Relaxed surfaces of Sc3B8Hf3NPbHg2 (P3m1)

Miller indices refer to the conventional cell with roughly a = 3.2 Å, c = 27.1 Å. A slab's termination, or an adsorbate's site, needn't be the most stable one. Unless it was free, the lattice is the bulk crystal's, which may come from another functional.

A (0001) slab (8 B, 3 Hf, 2 Hg, 1 N, 1 Pb and 3 Sc atoms), relaxed in r2SCAN with the first 14 atoms held:
18
Lattice="3.1726 0 0 -1.5863 2.7476 0 0 0 39.0437" pbc="T T F"
Sc 0 0 12.478
B 1.586 0.916 14.141
B 0 1.832 14.162
Hf 0 0 15.889
B 1.586 0.916 17.602
B 0 1.832 17.647
Sc 0 0 19.447
N 1.586 0.916 20.717
Sc 0 1.832 21.973
B 0 0 23.787
B 1.586 0.916 23.826
Hf 0 1.832 25.545
B 0 0 27.26
B 1.586 0.916 27.277
Hg 0 0 7.255
Hg 0 1.832 10.001
Hf 0 1.832 28.936
Pb 0 0 31.648

A (10-13) slab (32 B, 12 Hf, 8 Hg, 4 N, 4 Pb and 12 Sc atoms), relaxed in r2SCAN with the first 28 atoms held:
72
Lattice="3.1726 0 0 1.5863 28.2976 0 0 0 25.3685" pbc="T T F"
Hf 1.586 15.479 10.789
B 1.586 3.568 10.992
B 1.586 10.018 11.041
B 3.173 13.624 11.181
Hf 3.173 1.661 11.368
Sc 3.173 8.016 11.389
Hg 3.173 21.134 11.553
B 3.173 28.04 11.742
N 1.586 6.547 11.899
B 1.586 13.34 12.052
Sc 3.173 5.066 12.405
Hf 3.173 11.432 12.429
B 1.586 27.754 12.612
B 1.586 3.077 12.757
B 1.586 9.522 12.804
Sc 3.173 25.896 13.004
Hg 1.586 23.32 13.176
Pb 1.586 17.438 13.3
Hf 3.173 14.678 13.417
B 3.173 2.767 13.62
B 3.173 9.217 13.669
B 1.586 12.823 13.81
Hf 1.586 0.861 13.997
Sc 1.586 7.216 14.017
Hg 1.586 20.334 14.182
B 1.586 27.24 14.37
N 3.173 5.747 14.527
B 3.173 12.54 14.681
Pb 1.586 18.839 7.378
Hg 1.586 24.939 7.63
B 1.586 4.408 7.836
Hg 1.586 22.024 7.841
Sc 3.173 27.476 7.822
B 1.586 10.893 7.909
Hf 3.173 16.09 8.053
B 3.173 4.266 8.275
B 3.173 10.791 8.378
B 1.586 14.513 8.643
Hf 1.586 2.336 8.838
Sc 1.586 8.73 8.859
B 3.173 0.456 9.147
N 3.173 7.374 9.315
B 3.173 14.15 9.405
Sc 1.586 5.901 9.745
Hf 1.586 12.263 9.806
B 1.586 0.196 10.005
B 3.173 3.859 10.146
B 3.173 10.311 10.193
Pb 3.173 18.3 10.304
Hg 3.173 24.087 10.444
Sc 1.586 26.642 10.372
Sc 1.586 4.267 14.985
Hf 1.586 10.621 14.988
B 3.173 26.944 15.232
B 3.173 2.333 15.368
B 3.173 8.743 15.413
Sc 1.586 25.036 15.691
Hf 1.586 13.804 16.019
B 1.586 2.028 16.202
B 1.586 8.446 16.237
Pb 3.173 16.5 16.28
Hg 3.173 22.483 16.26
Hf 3.173 0.161 16.55
B 3.173 12.005 16.492
Sc 3.173 6.415 16.632
Hg 3.173 19.558 16.825
B 3.173 26.515 17.07
N 1.586 4.955 17.163
B 1.586 11.605 17.185
Sc 3.173 3.541 17.472
Hf 3.173 9.863 17.537
B 1.586 26.397 17.551

A (01-14) slab (40 B, 15 Hf, 10 Hg, 5 N, 5 Pb and 15 Sc atoms), relaxed in r2SCAN with the first 35 atoms held:
90
Lattice="3.1726 0 0 0 29.2164 0 0 0 28.3717" pbc="T T F"
Hg 1.586 27.324 11.98
Hg 0 24.604 12.096
B 1.586 16.797 12.3
B 1.586 6.47 12.539
Hf 0 18.696 12.518
Sc 1.586 11.209 12.592
Sc 0 8.524 12.693
B 0 13.27 12.743
Sc 1.586 1.033 12.769
B 0 2.938 12.984
Pb 0 21.799 13.234
B 1.586 13.578 13.607
B 1.586 3.263 13.841
Hf 0 15.552 13.794
N 0 10.39 13.913
Hf 0 5.227 14.032
B 1.586 17.502 13.991
B 1.586 7.201 14.219
Hg 0 28.357 14.526
Hg 1.586 25.637 14.642
B 0 17.83 14.846
B 0 7.504 15.084
Sc 0 12.243 15.137
Hf 1.586 19.729 15.063
Sc 1.586 9.558 15.239
Sc 0 2.067 15.315
B 1.586 14.304 15.289
B 1.586 3.971 15.53
Pb 1.586 22.833 15.78
B 0 14.612 16.152
Hf 1.586 16.585 16.34
B 0 4.296 16.387
N 1.586 11.423 16.458
B 0 18.535 16.536
Hf 1.586 6.26 16.578
Sc 1.586 28.625 7.36
Sc 1.586 9.343 7.588
B 0 11.187 7.857
B 0 0.899 8.084
B 1.586 11.571 8.517
Hg 0 26.403 8.674
B 1.586 1.269 8.8
N 0 8.454 8.79
Hf 0 13.496 8.77
Hf 0 3.236 8.984
B 1.586 15.309 9.037
B 1.586 4.961 9.313
Hg 1.586 23.765 9.429
B 0 15.748 9.711
B 0 5.399 10.025
Sc 1.586 7.484 10.021
Hf 1.586 17.564 9.99
Sc 0 10.209 10.124
Pb 1.586 20.579 10.144
B 1.586 12.293 10.23
Sc 0 29.205 10.247
B 1.586 1.908 10.467
B 0 12.579 11.075
B 0 2.26 11.294
Hf 1.586 14.519 11.316
N 1.586 9.332 11.364
B 0 16.455 11.466
Hf 1.586 4.203 11.565
B 0 6.182 11.671
B 0 8.197 16.77
Hg 1.586 0.176 17.101
B 1.586 18.872 17.392
B 1.586 8.494 17.616
Hf 0 20.812 17.619
Hg 0 26.756 17.619
Sc 0 10.562 17.708
Sc 1.586 13.284 17.811
B 0 15.373 17.839
Sc 1.586 3.153 17.967
B 0 5.053 18.093
B 1.586 15.802 18.574
B 1.586 5.503 18.809
Pb 0 23.85 18.783
Hf 0 17.556 18.866
N 0 12.326 19.034
Hf 0 7.27 19.101
B 1.586 19.515 19.089
B 1.586 9.216 19.315
Hg 0 1.177 19.785
B 0 19.897 19.816
B 0 9.602 19.979
Sc 1.586 11.436 20.247
Hf 1.586 21.5 20.349
Hg 1.586 27.419 20.582
Pb 1.586 24.341 21.709

A (01-11) slab (32 B, 12 Hf, 8 Hg, 4 N, 4 Pb and 12 Sc atoms), relaxed in r2SCAN with the first 30 atoms held:
72
Lattice="3.1726 0 0 -1.5863 27.2096 0 0 0 25.998" pbc="T T F"
B 0 5.512 11.031
B 1.586 15.186 10.97
Hg 0 22.534 11.144
B 1.586 11.752 11.318
B 0 2.045 11.383
Pb 0 19.523 11.45
N 1.586 8.659 11.632
Hg 1.586 25.177 11.797
B 1.586 5.56 11.947
B 0 15.261 11.883
B 0 11.805 12.233
B 1.586 2.116 12.296
Hf 1.586 17.023 12.624
Sc 0 7.488 12.672
Hf 0 3.947 13.031
Hf 1.586 13.647 12.967
Sc 1.586 10.094 13.328
Sc 0 0.555 13.375
B 0 15.463 13.703
B 1.586 5.79 13.765
Hg 1.586 22.811 13.878
B 1.586 2.322 14.116
B 0 12.03 14.052
Pb 1.586 19.8 14.184
N 0 8.936 14.366
Hg 0 25.455 14.53
B 1.586 15.539 14.616
B 0 5.837 14.68
B 0 2.394 15.03
B 1.586 12.083 14.967
Hf 1.586 13.137 7.64
Sc 0 0.323 7.767
Sc 1.586 9.663 8.014
B 0 14.766 8.336
Hg 1.586 22.342 8.353
Hg 0 25.03 8.369
Pb 1.586 19.168 8.464
B 0 11.56 8.65
B 1.586 5.242 8.688
B 1.586 1.595 8.828
N 0 8.558 8.873
B 1.586 14.983 9.113
B 0 5.281 9.157
B 1.586 11.57 9.529
B 0 1.774 9.614
Sc 1.586 7.315 9.882
Hf 0 16.714 9.854
Hf 1.586 3.598 10.326
Hf 0 13.367 10.308
Sc 0 9.872 10.637
Sc 1.586 0.206 10.709
Hf 0 17.355 15.318
Sc 1.586 7.717 15.366
Hf 1.586 4.237 15.682
Hf 0 13.979 15.658
Sc 0 10.269 16.12
Sc 1.586 0.866 16.227
B 1.586 15.756 16.41
B 0 6.033 16.478
B 0 2.659 16.84
B 1.586 12.316 16.836
Hg 0 23.033 17.05
N 1.586 9.048 17.123
B 0 15.932 17.222
B 0 12.346 17.306
B 1.586 6.052 17.352
Pb 0 19.943 17.439
Hg 1.586 25.746 17.381
B 1.586 2.888 17.645
Sc 0 7.939 17.986
Hf 1.586 17.346 18.09
Hf 0 4.457 18.363

A (01-13) slab (32 B, 12 Hf, 8 Hg, 4 N, 4 Pb and 12 Sc atoms), relaxed in r2SCAN with the first 32 atoms held:
72
Lattice="3.1726 0 0 -1.5863 28.2976 0 0 0 26.8523" pbc="T T F"
B 0 12.99 11.204
B 1.586 2.924 11.396
Hf 0 18.413 11.467
Hg 0 24.335 11.579
Hg 1.586 27.055 11.708
Hf 0 4.863 11.764
B 1.586 6.812 12.127
N 0 10.015 12.109
B 1.586 13.219 12.091
Hf 0 15.167 12.455
Pb 0 21.44 12.46
Sc 0 1.601 12.757
B 1.586 17.092 12.827
B 0 7.036 13.017
B 1.586 3.478 13.143
Sc 1.586 9.068 13.355
Sc 0 11.751 13.496
B 0 17.342 13.708
B 1.586 13.79 13.832
B 0 3.724 14.025
Hf 1.586 19.214 14.095
Hg 1.586 25.136 14.207
Hg 0 27.855 14.336
Hf 1.586 5.663 14.392
N 1.586 10.816 14.738
B 0 14.019 14.72
B 0 7.612 14.756
Hf 1.586 15.968 15.084
Pb 1.586 22.24 15.089
Sc 1.586 2.401 15.385
B 0 17.892 15.455
B 1.586 7.836 15.645
Sc 0 0.436 7.228
B 1.586 1.867 8.069
Sc 0 10.335 8.322
Hg 0 26.366 8.27
B 1.586 12.148 8.75
B 0 2.169 8.817
Hg 1.586 23.717 8.846
Hf 1.586 4.123 9.156
B 0 12.467 9.446
N 1.586 9.346 9.458
B 0 5.825 9.618
Pb 1.586 20.566 9.595
Hf 1.586 14.382 9.874
Sc 1.586 0.768 10.136
B 0 16.16 10.293
B 1.586 6.19 10.393
B 0 2.662 10.535
Sc 0 8.266 10.586
Sc 1.586 10.97 10.934
B 1.586 16.55 11.022
B 0 4.32 15.767
Sc 0 9.85 15.912
Sc 1.586 12.546 16.258
B 1.586 18.137 16.332
B 1.586 4.7 16.53
B 0 14.614 16.456
Hf 0 20.042 16.714
Hf 0 6.432 16.992
Hg 0 0.371 17.067
B 1.586 14.974 17.229
Hg 0 25.896 17.292
B 1.586 8.365 17.391
N 0 11.482 17.39
Hf 0 16.686 17.674
B 0 8.683 18.092
B 1.586 18.607 18.076
Pb 0 22.92 18.318
Sc 1.586 10.487 18.524
B 0 18.933 18.828
Hf 1.586 20.478 19.45

A (01-11) slab (32 B, 12 Hf, 8 Hg, 4 N, 4 Pb and 12 Sc atoms), relaxed in r2SCAN with the first 28 atoms held:
72
Lattice="3.1726 0 0 -1.5863 27.2096 0 0 0 25.6373" pbc="T T F"
Hg 0 22.534 10.784
B 0 2.045 11.022
B 1.586 11.752 10.958
Pb 0 19.523 11.089
N 1.586 8.659 11.272
Hg 1.586 25.177 11.436
B 0 15.261 11.522
B 1.586 5.56 11.586
B 1.586 2.116 11.936
B 0 11.805 11.873
Sc 0 7.488 12.311
Hf 1.586 17.023 12.264
Hf 1.586 13.647 12.606
Hf 0 3.947 12.67
Sc 0 0.555 13.015
Sc 1.586 10.094 12.967
B 0 15.463 13.343
B 1.586 5.79 13.404
Hg 1.586 22.811 13.517
B 0 12.03 13.691
B 1.586 2.322 13.756
Pb 1.586 19.8 13.823
N 0 8.936 14.005
Hg 0 25.455 14.17
B 0 5.837 14.32
B 1.586 15.539 14.256
B 1.586 12.083 14.606
B 0 2.394 14.669
Sc 0 0.348 7.392
Sc 1.586 9.711 7.622
Hg 1.586 22.402 7.986
Hg 0 25.062 7.981
Pb 1.586 19.275 8.083
B 0 14.968 8.233
B 1.586 5.235 8.328
B 0 11.396 8.387
B 1.586 1.61 8.466
N 0 8.547 8.555
B 1.586 15.042 8.73
B 0 5.278 8.798
B 1.586 11.532 9.149
B 0 1.783 9.254
Sc 1.586 7.323 9.495
Hf 0 16.853 9.535
Hf 0 13.332 9.887
Hf 1.586 3.6 9.97
Sc 1.586 0.206 10.341
Sc 0 9.84 10.311
B 1.586 15.212 10.604
B 0 5.539 10.68
Sc 1.586 7.744 15.005
Hf 0 17.295 15.048
Hf 1.586 4.246 15.323
Hf 0 13.935 15.27
Sc 0 10.364 15.787
Sc 1.586 0.876 15.874
B 0 6.052 16.118
B 1.586 15.673 16.062
B 1.586 12.333 16.4
B 0 2.669 16.482
Hg 0 23.041 16.675
N 1.586 9.098 16.773
B 0 15.754 16.94
B 1.586 6.075 16.992
Hg 1.586 25.744 17.016
Pb 0 19.96 17.07
B 0 12.544 17.216
B 1.586 2.902 17.287
Sc 0 7.982 17.618
Hf 1.586 17.38 17.747
Hf 1.586 14.11 17.945
Hf 0 4.475 18.001

A (10-12) slab (32 B, 12 Hf, 8 Hg, 4 N, 4 Pb and 12 Sc atoms), relaxed in r2SCAN with the first 28 atoms held:
72
Lattice="3.1726 0 0 0 27.6226 0 0 0 26.3552" pbc="T T F"
Pb 1.586 18.138 11.199
B 1.586 0.374 11.331
Sc 0 5.736 11.485
B 1.586 10.21 11.459
Hf 0 15.402 11.578
Hg 1.586 21.104 11.801
B 1.586 3.79 12.025
B 1.586 13.592 12.145
B 0 0.171 12.225
B 0 9.989 12.348
Sc 1.586 25.983 12.791
B 0 3.564 12.913
Sc 1.586 8.03 12.885
B 0 13.393 13.04
Hg 0 23.435 13.209
Hf 1.586 1.702 13.47
N 0 6.616 13.533
Hf 1.586 11.53 13.596
Pb 0 17.591 13.892
B 0 27.45 14.024
Sc 1.586 5.19 14.178
B 0 9.663 14.151
Hf 1.586 14.855 14.271
Hg 0 20.557 14.494
B 0 3.243 14.717
B 0 13.045 14.838
B 1.586 27.247 14.917
B 1.586 9.443 15.041
Sc 1.586 9.097 7.679
N 0 7.752 8.127
Pb 0 18.44 8.123
Hf 1.586 12.579 8.335
Sc 1.586 6.28 8.823
B 0 10.781 8.819
Hf 1.586 15.849 8.877
B 0 0.733 9.026
Hg 0 21.368 9.012
B 1.586 0.68 9.501
B 0 4.45 9.536
B 0 14.1 9.477
B 1.586 10.533 9.674
Hg 1.586 23.85 10.041
B 1.586 4.139 10.19
Sc 0 8.605 10.237
Sc 0 26.382 10.15
B 1.586 13.916 10.358
Hf 0 2.304 10.77
N 1.586 7.152 10.833
Hf 0 12.079 10.937
Sc 0 25.427 15.545
B 1.586 3.008 15.583
Sc 0 7.382 15.631
B 1.586 12.913 15.729
Hf 0 1.151 16.095
Hg 1.586 22.873 16.06
N 1.586 5.946 16.202
Hf 0 11.046 16.264
B 1.586 26.955 16.727
Sc 0 4.609 16.809
B 1.586 9.111 16.9
Hf 0 14.445 16.889
Pb 1.586 17.123 17.018
B 1.586 2.673 17.365
B 0 9.025 17.378
B 1.586 12.619 17.577
Hg 1.586 20.139 17.644
B 0 26.761 17.589
B 0 2.385 18.147
B 0 12.497 18.066
Sc 1.586 25.035 18.278
Hf 1.586 0.744 18.725
Hg 0 22.573 18.955

A (01-12) slab (32 B, 12 Hf, 8 Hg, 4 N, 4 Pb and 12 Sc atoms), relaxed in r2SCAN with the first 32 atoms held:
72
Lattice="3.1726 0 0 0 27.6226 0 0 0 28.2164" pbc="T T F"
B 0 12.579 11.86
B 1.586 16.126 12.075
B 1.586 6.341 12.192
Sc 0 1.093 12.323
N 0 9.531 12.479
Hf 0 17.952 12.638
B 1.586 12.722 12.766
B 1.586 2.925 12.885
B 0 6.479 13.098
Hf 0 14.627 13.313
Hg 0 23.837 13.313
Sc 1.586 8.469 13.629
Hg 1.586 26.532 13.7
B 0 3.087 13.787
B 1.586 16.507 13.866
Pb 0 20.87 13.915
Sc 0 11.127 14.024
Hf 1.586 4.982 14.337
B 1.586 13.125 14.553
B 0 16.673 14.767
B 0 6.887 14.885
Sc 1.586 1.64 15.015
N 1.586 10.078 15.171
Hf 1.586 18.499 15.331
B 0 13.269 15.458
B 0 3.472 15.578
B 1.586 7.026 15.791
Hf 1.586 15.174 16.006
Hg 1.586 24.383 16.006
Sc 0 9.016 16.322
Hg 0 27.078 16.393
B 1.586 3.633 16.48
B 1.586 1.968 7.887
B 0 2.073 8.353
Sc 0 10.223 8.739
Hf 1.586 4.03 9.033
B 1.586 11.986 9.336
Sc 1.586 0.516 9.65
B 0 5.655 9.667
N 1.586 9.132 9.776
B 0 12.237 10.061
B 0 2.369 10.215
B 1.586 5.935 10.447
Hg 1.586 23.173 10.636
Hg 0 25.798 10.601
Hf 1.586 14.106 10.675
Sc 0 7.961 10.811
Pb 1.586 20.178 11.019
B 1.586 2.568 11.097
B 0 15.831 11.277
Sc 1.586 10.604 11.399
Hf 0 4.42 11.709
B 0 17.034 16.584
Sc 1.586 11.659 16.856
Hf 0 5.559 16.952
Pb 1.586 21.565 17.008
B 0 13.693 17.241
B 1.586 17.212 17.468
B 1.586 7.38 17.603
Sc 0 2.225 17.684
N 0 10.487 17.909
B 1.586 13.978 18.044
Hf 0 19.083 18.035
B 0 7.603 18.335
Hf 0 15.632 18.66
Sc 1.586 9.391 18.941
Hg 1.586 0.098 19.184
B 1.586 17.507 19.251
Hg 0 24.952 19.32
B 0 17.755 20.028
Pb 0 21.852 20.092
Hf 1.586 19.244 20.788

A (10-10) slab (32 B, 12 Hf, 8 Hg, 4 N, 4 Pb and 12 Sc atoms), relaxed in r2SCAN with the first 30 atoms held:
72
Lattice="3.1726 0 0 0 27.0705 0 0 0 25.9903" pbc="T T F"
B 1.586 1.662 11.163
B 1.586 5.124 11.163
N 1.586 8.239 11.163
B 1.586 11.348 11.163
B 1.586 14.799 11.163
Sc 0 0 12.079
Hf 0 3.41 12.079
Sc 0 6.969 12.079
B 0 11.308 12.079
B 0 14.782 12.079
Pb 0 19.065 12.079
Hg 0 22.092 12.079
B 1.586 1.683 12.995
B 1.586 5.169 12.995
Sc 1.586 9.495 12.995
Hf 1.586 13.066 12.995
Hf 1.586 16.459 12.995
Hg 1.586 24.656 12.995
B 0 1.662 13.911
B 0 5.124 13.911
N 0 8.239 13.911
B 0 11.348 13.911
B 0 14.799 13.911
Sc 1.586 0 14.827
Hf 1.586 3.41 14.827
Sc 1.586 6.969 14.827
B 1.586 11.308 14.827
B 1.586 14.782 14.827
Pb 1.586 19.065 14.827
Hg 1.586 22.092 14.827
Hf 1.586 13.098 7.644
Sc 1.586 9.608 7.662
B 1.586 1.558 7.918
B 1.586 5.142 7.897
B 0 1.585 8.405
B 0 5.15 8.372
N 0 8.424 8.405
B 0 11.429 8.487
B 0 14.65 8.501
Pb 1.586 18.895 9.023
Sc 1.586 7.092 9.287
B 1.586 14.778 9.298
Hg 1.586 21.887 9.302
Hf 1.586 3.365 9.377
B 1.586 11.347 9.364
Sc 1.586 26.921 9.413
Hg 0 24.452 9.844
Hf 0 16.421 10.209
B 0 1.624 10.268
B 0 5.205 10.262
Sc 0 9.552 10.293
Hf 0 13.055 10.322
B 0 1.702 15.735
B 0 5.161 15.728
Hf 0 13.132 15.709
Hf 0 16.528 15.698
Sc 0 9.408 15.805
Hg 0 24.651 15.854
B 1.586 1.684 16.636
B 1.586 5.065 16.619
B 1.586 14.831 16.635
N 1.586 8.087 16.694
B 1.586 11.362 16.715
B 0 11.349 17.19
Hf 0 3.421 17.445
Sc 0 6.889 17.439
B 0 14.934 17.459
Sc 0 0.092 17.605
Hg 0 22.122 18.048
Pb 0 18.952 18.064
Hf 1.586 16.277 18.444
Hg 1.586 24.835 18.73
